Relaxed surfaces of Nb3Cd (P4/nmm)

Miller indices refer to the conventional cell with roughly a = 3.3 Å, c = 13.7 Å. A slab's termination, or an adsorbate's site, needn't be the most stable one. Unless it was free, the lattice is the bulk crystal's, which may come from another functional.

A (001) slab (2 Cd and 6 Nb atoms), relaxed in r2SCAN:
8
Lattice="3.3574 0 0 0 3.3574 0 0 0 26.3318" pbc="T T F"
Cd 2.518 2.518 7.417
Nb 0.839 0.839 9.238
Nb 2.518 2.518 10.721
Nb 0.839 0.839 12.303
Nb 2.518 2.518 14.029
Nb 0.839 0.839 15.611
Nb 2.518 2.518 17.094
Cd 0.839 0.839 18.915

A (001) slab with O added as an adsorbate (8 Cd, 24 Nb and 1 O atoms), relaxed in r2SCAN with the first 20 atoms held:
33
Lattice="6.7149 0 0 0 6.7149 0 0 0 26.3318" pbc="T T F"
Cd 2.518 2.518 6.167
Cd 5.876 2.518 6.167
Cd 2.518 5.876 6.167
Cd 5.876 5.876 6.167
Nb 0.839 0.839 7.988
Nb 4.197 0.839 7.988
Nb 0.839 4.197 7.988
Nb 4.197 4.197 7.988
Nb 2.518 2.518 9.471
Nb 5.876 2.518 9.471
Nb 2.518 5.876 9.471
Nb 5.876 5.876 9.471
Nb 0.839 0.839 11.053
Nb 4.197 0.839 11.053
Nb 0.839 4.197 11.053
Nb 4.197 4.197 11.053
Nb 2.518 2.518 12.779
Nb 5.876 2.518 12.779
Nb 2.518 5.876 12.779
Nb 5.876 5.876 12.779
Nb 4.218 0.822 14.355
Nb 0.824 0.852 14.351
Nb 0.855 4.184 14.351
Nb 4.176 4.214 14.355
Nb 2.641 2.415 15.812
Nb 5.753 2.622 15.812
Nb 6.062 5.776 16.023
Nb 2.331 5.975 16.023
O 0.839 5.876 17.423
Cd 4.257 0.792 17.686
Cd 4.136 4.245 17.686
Cd 0.49 1.249 17.894
Cd 1.189 3.787 17.894

A (001) slab with O added as an adsorbate (8 Cd, 24 Nb and 1 O atoms), relaxed in r2SCAN with the first 20 atoms held:
33
Lattice="6.7149 0 0 0 6.7149 0 0 0 26.3318" pbc="T T F"
Cd 2.518 2.518 6.167
Cd 5.876 2.518 6.167
Cd 2.518 5.876 6.167
Cd 5.876 5.876 6.167
Nb 0.839 0.839 7.988
Nb 4.197 0.839 7.988
Nb 0.839 4.197 7.988
Nb 4.197 4.197 7.988
Nb 2.518 2.518 9.471
Nb 5.876 2.518 9.471
Nb 2.518 5.876 9.471
Nb 5.876 5.876 9.471
Nb 0.839 0.839 11.053
Nb 4.197 0.839 11.053
Nb 0.839 4.197 11.053
Nb 4.197 4.197 11.053
Nb 2.518 2.518 12.779
Nb 5.876 2.518 12.779
Nb 2.518 5.876 12.779
Nb 5.876 5.876 12.779
Nb 0.847 0.847 14.375
Nb 4.206 0.849 14.372
Nb 0.849 4.206 14.372
Nb 4.201 4.201 14.367
Nb 5.889 2.564 15.8
Nb 2.564 5.889 15.8
Nb 2.519 2.519 15.87
Nb 5.883 5.883 16.024
Cd 0.973 0.973 17.725
Cd 4.097 0.956 17.719
Cd 0.956 4.097 17.719
Cd 4.087 4.087 17.721
O 6.013 6.013 17.93

A (001) slab (8 Cd and 24 Nb atoms), relaxed in r2SCAN with the first 20 atoms held:
32
Lattice="6.7149 0 0 0 6.7149 0 0 0 26.3318" pbc="T T F"
Cd 2.518 2.518 6.167
Cd 5.876 2.518 6.167
Cd 2.518 5.876 6.167
Cd 5.876 5.876 6.167
Nb 0.839 0.839 7.988
Nb 4.197 0.839 7.988
Nb 0.839 4.197 7.988
Nb 4.197 4.197 7.988
Nb 2.518 2.518 9.471
Nb 5.876 2.518 9.471
Nb 2.518 5.876 9.471
Nb 5.876 5.876 9.471
Nb 0.839 0.839 11.053
Nb 4.197 0.839 11.053
Nb 0.839 4.197 11.053
Nb 4.197 4.197 11.053
Nb 2.518 2.518 12.779
Nb 5.876 2.518 12.779
Nb 2.518 5.876 12.779
Nb 5.876 5.876 12.779
Nb 0.827 0.845 14.354
Nb 4.207 0.829 14.362
Nb 0.852 4.191 14.354
Nb 4.187 4.207 14.362
Nb 2.566 2.433 15.852
Nb 5.827 2.604 15.852
Nb 5.944 5.79 15.857
Nb 2.449 5.961 15.857
Cd 4.256 0.801 17.667
Cd 0.773 0.886 17.689
Cd 0.906 4.15 17.689
Cd 4.137 4.235 17.667
